Relaxed surfaces of Nb2ZrFe4Ni (R3m)

Miller indices refer to the conventional cell with roughly a = 9.9 Å, c = 12.2 Å. A slab's termination, or an adsorbate's site, needn't be the most stable one. Unless it was free, the lattice is the bulk crystal's, which may come from another functional.

A (10-11) slab (48 Fe, 24 Nb, 12 Ni and 12 Zr atoms), relaxed in r2SCAN with the first 36 atoms held:
96
Lattice="9.9198 0 0 0 9.8676 0 0 0 28.1502" pbc="T T F"
Fe 3.728 1.224 11.835
Fe 8.676 1.254 11.841
Fe 3.716 3.679 11.841
Fe 8.688 3.71 11.835
Fe 3.716 6.188 11.841
Fe 8.688 6.157 11.835
Fe 3.728 8.644 11.835
Fe 8.676 8.613 11.841
Nb 6.187 2.38 12.659
Nb 1.227 2.553 12.659
Nb 1.227 7.314 12.659
Nb 6.187 7.487 12.659
Ni 2.569 0 13.626
Fe 5.005 0 13.564
Fe 7.428 0 13.62
Fe 0.045 4.934 13.564
Fe 2.468 4.934 13.62
Ni 7.529 4.934 13.626
Nb 0.08 0 13.654
Nb 5.039 4.934 13.654
Zr 3.695 2.403 14.496
Zr 8.655 2.53 14.496
Zr 8.655 7.337 14.496
Zr 3.695 7.464 14.496
Fe 6.208 1.217 15.369
Ni 1.318 1.259 15.411
Fe 1.248 3.716 15.369
Ni 6.277 3.675 15.411
Fe 1.248 6.151 15.369
Ni 6.277 6.192 15.411
Ni 1.318 8.609 15.411
Fe 6.208 8.65 15.369
Nb 3.789 0 16.257
Nb 8.607 0 16.279
Nb 3.647 4.934 16.279
Nb 8.749 4.934 16.257
Zr 3.688 2.436 7.703
Zr 8.648 2.498 7.703
Zr 3.688 7.432 7.703
Zr 8.648 7.37 7.703
Ni 1.199 1.212 8.44
Ni 6.159 3.722 8.44
Ni 6.159 6.146 8.44
Ni 1.199 8.656 8.44
Fe 6.102 1.167 8.467
Fe 1.142 3.767 8.467
Fe 1.142 6.101 8.467
Fe 6.102 8.7 8.467
Nb 3.729 0 9.327
Nb 8.61 0 9.271
Nb 3.65 4.934 9.271
Nb 8.689 4.934 9.327
Fe 7.411 2.448 10.112
Fe 2.451 2.486 10.112
Fe 4.947 2.46 10.14
Fe 9.907 2.474 10.14
Fe 2.451 7.382 10.112
Fe 4.947 7.408 10.14
Fe 7.411 7.42 10.112
Fe 9.907 7.394 10.14
Zr 1.248 0 10.932
Zr 6.208 4.934 10.932
Nb 6.237 0 11.017
Nb 1.277 4.934 11.017
Fe 4.997 2.441 17.112
Fe 7.484 2.418 17.14
Fe 0.038 2.492 17.112
Fe 2.524 2.516 17.14
Fe 0.038 7.375 17.112
Fe 2.524 7.352 17.14
Fe 4.997 7.426 17.112
Fe 7.484 7.45 17.14
Zr 1.278 0 17.896
Zr 6.238 4.934 17.896
Nb 6.273 0 17.968
Nb 1.313 4.934 17.968
Fe 3.799 1.269 18.848
Fe 8.759 3.664 18.848
Fe 8.759 6.203 18.848
Fe 3.799 8.598 18.848
Fe 8.78 1.255 18.889
Fe 3.82 3.679 18.889
Fe 3.82 6.189 18.889
Fe 8.78 8.612 18.889
Nb 6.297 2.363 19.606
Nb 1.338 2.571 19.606
Nb 1.338 7.297 19.606
Nb 6.297 7.505 19.606
Ni 2.361 0 20.246
Ni 7.321 4.934 20.246
Fe 5.056 0 20.533
Fe 7.322 0 20.464
Fe 0.096 4.934 20.533
Fe 2.362 4.934 20.464
Nb 9.893 0 20.676
Nb 4.933 4.934 20.676

A (10-11) slab (48 Fe, 24 Nb, 12 Ni and 12 Zr atoms), relaxed in r2SCAN with the first 36 atoms held:
96
Lattice="9.9198 0 0 0 9.8676 0 0 0 28.1178" pbc="T T F"
Nb 6.187 2.38 11.785
Nb 1.227 2.553 11.785
Nb 1.227 7.314 11.785
Nb 6.187 7.487 11.785
Fe 5.005 0 12.691
Fe 7.428 0 12.746
Fe 0.045 4.934 12.691
Fe 2.468 4.934 12.746
Nb 0.08 0 12.781
Ni 2.569 0 12.752
Nb 5.039 4.934 12.781
Ni 7.529 4.934 12.752
Zr 3.695 2.403 13.622
Zr 8.655 2.53 13.622
Zr 8.655 7.337 13.622
Zr 3.695 7.464 13.622
Fe 6.208 1.217 14.496
Ni 1.318 1.259 14.537
Fe 1.248 3.716 14.496
Ni 6.277 3.675 14.537
Fe 1.248 6.151 14.496
Ni 6.277 6.192 14.537
Ni 1.318 8.609 14.537
Fe 6.208 8.65 14.496
Nb 3.789 0 15.383
Nb 8.607 0 15.405
Nb 3.647 4.934 15.405
Nb 8.749 4.934 15.383
Fe 4.991 2.441 16.231
Fe 0.031 2.493 16.231
Fe 0.031 7.375 16.231
Fe 4.991 7.427 16.231
Fe 7.464 2.42 16.255
Fe 2.505 2.514 16.255
Fe 2.505 7.354 16.255
Fe 7.464 7.448 16.255
Fe 6.068 1.169 7.575
Fe 1.108 3.764 7.575
Fe 1.108 6.103 7.575
Fe 6.068 8.698 7.575
Ni 1.238 1.152 7.732
Ni 6.197 3.781 7.732
Ni 6.197 6.086 7.732
Ni 1.238 8.715 7.732
Nb 3.746 0 8.418
Nb 8.572 0 8.448
Nb 3.613 4.934 8.448
Nb 8.706 4.934 8.418
Fe 4.934 2.438 9.242
Fe 7.481 2.434 9.177
Fe 2.521 2.5 9.177
Fe 9.894 2.496 9.242
Fe 2.521 7.368 9.177
Fe 4.934 7.43 9.242
Fe 7.481 7.434 9.177
Fe 9.894 7.372 9.242
Zr 1.254 0 10.068
Nb 6.243 0 10.103
Nb 1.283 4.934 10.103
Zr 6.214 4.934 10.068
Fe 3.74 1.228 10.963
Fe 8.665 1.253 10.954
Fe 3.705 3.681 10.954
Fe 8.699 3.706 10.963
Fe 3.705 6.187 10.954
Fe 8.699 6.162 10.963
Fe 3.74 8.639 10.963
Fe 8.665 8.615 10.954
Zr 1.292 0 17.05
Nb 6.291 0 17.111
Nb 1.331 4.934 17.111
Zr 6.252 4.934 17.05
Fe 3.781 1.23 17.916
Fe 8.741 3.704 17.916
Fe 8.741 6.164 17.916
Fe 3.781 8.638 17.916
Fe 8.737 1.244 17.989
Fe 3.777 3.69 17.989
Fe 3.777 6.178 17.989
Fe 8.737 8.624 17.989
Nb 6.172 2.382 18.786
Nb 1.212 2.551 18.786
Nb 1.212 7.316 18.786
Nb 6.172 7.485 18.786
Ni 2.573 0 19.584
Fe 5.123 0 19.61
Fe 0.163 4.934 19.61
Ni 7.532 4.934 19.584
Fe 7.475 0 19.731
Fe 2.515 4.934 19.731
Nb 0.168 0 19.865
Nb 5.128 4.934 19.865
Zr 3.579 2.279 20.451
Zr 8.539 2.654 20.451
Zr 8.539 7.213 20.451
Zr 3.579 7.588 20.451

A (02-21) slab (48 Fe, 24 Nb, 12 Ni and 12 Zr atoms, net moment 0.2 μB), relaxed in r2SCAN with the first 32 atoms held:
96
Lattice="9.9198 0 0 5.0119 8.5606 0 0 0 29.7006" pbc="T T F"
Ni 11.185 6.413 12.044
Fe 3.664 2.101 12.123
Fe 8.636 2.077 12.101
Fe 6.156 6.403 12.101
Nb 11.095 3.417 12.572
Nb 8.555 7.848 12.572
Nb 13.656 7.829 12.585
Nb 6.135 3.517 12.713
Fe 2.401 1.376 14.06
Fe 4.887 1.398 14.134
Fe 7.36 1.431 14.137
Fe 9.847 1.368 14.091
Fe 3.676 3.511 14.134
Fe 8.624 3.498 14.105
Fe 4.953 5.629 14.137
Fe 7.376 5.675 14.105
Nb 9.947 5.703 14.085
Ni 12.437 5.68 14.101
Fe 6.156 7.806 14.091
Ni 11.185 7.863 14.101
Nb 6.165 3.535 15.614
Zr 13.563 7.776 15.564
Zr 11.12 3.458 15.668
Zr 8.603 7.849 15.668
Ni 1.213 0.696 16.076
Fe 6.104 0.686 16.133
Fe 3.676 4.921 16.133
Fe 8.624 4.944 16.155
Nb 3.685 2.112 16.617
Nb 8.503 2.131 16.604
Nb 6.135 6.261 16.604
Nb 11.095 6.361 16.745
Zr 3.649 2.092 7.542
Zr 8.435 2.181 7.637
Zr 6.144 6.177 7.637
Nb 11.118 6.374 7.805
Fe 11.072 3.536 8.017
Ni 6.226 3.569 8.018
Fe 8.646 7.768 8.017
Fe 13.617 7.807 8.069
Nb 6.097 0.496 8.642
Nb 3.508 5.012 8.642
Nb 1.11 0.636 8.687
Nb 8.652 4.961 8.72
Ni 7.464 2.808 10.048
Fe 9.9 2.775 10.036
Nb 4.978 2.854 10.018
Ni 6.195 5.022 10.048
Fe 7.397 7.141 10.036
Fe 3.631 0.649 10.056
Fe 8.628 0.667 10.08
Fe 2.395 2.806 10.056
Fe 11.099 4.948 10.093
Fe 4.935 7.109 10.08
Fe 9.878 7.079 10.093
Fe 12.39 7.103 10.063
Zr 6.148 0.618 11.648
Nb 1.205 0.691 11.573
Zr 8.592 4.926 11.566
Zr 3.639 4.993 11.648
Fe 6.115 2.081 18.105
Ni 11.154 2.152 18.126
Fe 4.885 4.226 18.105
Fe 7.361 4.22 18.114
Ni 7.492 8.538 18.126
Nb 14.924 8.556 18.106
Fe 9.852 4.256 18.166
Fe 12.338 4.277 18.17
Fe 13.589 6.345 18.154
Fe 8.65 6.352 18.166
Fe 9.924 8.487 18.17
Fe 12.342 8.521 18.154
Zr 3.628 2.08 19.611
Zr 8.593 2.145 19.663
Zr 6.192 6.331 19.663
Nb 11.15 6.392 19.662
Ni 6.04 3.463 20.068
Fe 11.074 3.53 20.156
Fe 8.641 7.774 20.156
Fe 13.599 7.797 20.175
Nb 6.127 0.624 20.735
Nb 3.634 4.973 20.735
Nb 8.658 4.964 20.773
Nb 1.154 0.662 20.88
Ni 7.495 2.824 21.903
Ni 6.224 5.041 21.903
Fe 11.139 4.969 22.037
Fe 9.916 7.102 22.037
Fe 3.684 0.689 22.057
Fe 8.59 0.666 22.123
Fe 2.456 2.831 22.057
Fe 4.915 7.077 22.123
Fe 12.404 7.111 22.129
Fe 9.904 2.854 22.16
Fe 7.467 7.105 22.16
Nb 5.048 2.894 22.283

A (0001) slab (48 Fe, 24 Nb, 12 Ni and 12 Zr atoms, net moment 4.7 μB), relaxed in r2SCAN with the first 44 atoms held:
96
Lattice="9.8676 0 0 -4.9338 8.5456 0 0 0 31.138" pbc="T T F"
Fe 1.254 0.724 13.025
Fe 3.71 0.736 13.031
Fe 6.157 0.736 13.031
Fe 8.613 0.724 13.025
Fe 2.493 2.845 13.031
Fe 7.375 2.845 13.031
Fe 3.716 4.964 13.031
Fe 6.151 4.964 13.031
Fe 4.934 7.097 13.025
Ni -1.259 4.97 13.112
Ni 1.259 4.97 13.112
Ni 0 7.15 13.112
Zr 0 2.922 14.533
Zr -2.403 7.085 14.533
Zr 2.403 7.085 14.533
Nb 4.934 2.849 14.591
Fe 4.934 0.054 15.07
Fe 2.514 4.246 15.07
Fe 7.354 4.246 15.07
Nb 0 0 15.15
Nb 2.553 1.474 15.517
Nb 7.314 1.474 15.517
Nb 4.934 5.597 15.517
Nb 0 5.697 15.621
Fe 4.934 1.4 17.086
Fe -1.224 3.585 17.092
Fe 1.224 3.585 17.092
Fe 3.679 3.573 17.086
Fe 6.188 3.573 17.086
Fe -2.441 5.693 17.092
Fe 2.441 5.693 17.092
Fe -1.217 7.813 17.092
Fe 1.217 7.813 17.092
Ni 0 1.453 17.172
Ni -3.675 7.819 17.172
Ni 3.675 7.819 17.172
Zr 2.403 1.388 18.593
Zr 7.464 1.388 18.593
Zr 4.934 5.77 18.593
Nb 0 5.697 18.651
Fe 0 2.903 19.131
Fe -2.42 7.094 19.131
Fe 2.42 7.094 19.131
Nb 4.934 2.849 19.21
Nb 0 0 7.832
Fe 0 4.223 8.904
Fe -1.276 6.434 8.904
Fe 1.276 6.434 8.904
Fe -1.164 2.081 9.041
Fe 1.164 2.081 9.041
Fe -3.714 6.497 9.041
Fe 3.714 6.497 9.041
Fe -2.55 8.513 9.041
Fe 2.55 8.513 9.041
Ni 3.726 2.151 9.215
Ni 6.142 2.151 9.215
Ni 4.934 4.244 9.215
Zr 4.934 0.045 10.387
Zr 2.506 4.25 10.387
Zr 7.362 4.25 10.387
Nb 0 0 10.637
Fe 2.446 1.412 11.046
Fe 7.421 1.412 11.046
Nb 0 5.697 11.025
Fe 4.934 5.721 11.046
Nb 0 2.796 11.492
Nb -2.512 7.148 11.492
Nb 2.512 7.148 11.492
Nb 4.934 2.849 11.635
Nb -2.365 4.331 19.601
Nb 2.365 4.331 19.601
Nb 0 8.428 19.601
Nb 0 0 19.687
Fe 2.467 0 21.124
Fe 7.4 0 21.124
Fe -1.234 2.137 21.124
Fe 1.234 2.137 21.124
Fe -3.7 6.409 21.124
Fe 3.7 6.409 21.124
Ni 3.652 2.109 21.22
Ni 6.216 2.109 21.22
Fe 0 4.265 21.156
Ni 4.934 4.329 21.22
Fe -1.24 6.413 21.156
Fe 1.24 6.413 21.156
Nb 0 0 22.643
Zr 4.934 0.25 22.645
Zr 2.683 4.148 22.645
Zr 7.184 4.148 22.645
Fe 2.196 1.268 23.276
Fe 7.672 1.268 23.276
Nb 0 5.697 23.26
Fe 4.934 6.01 23.276
Nb 0 2.741 23.421
Nb -2.56 7.175 23.421
Nb 2.56 7.175 23.421
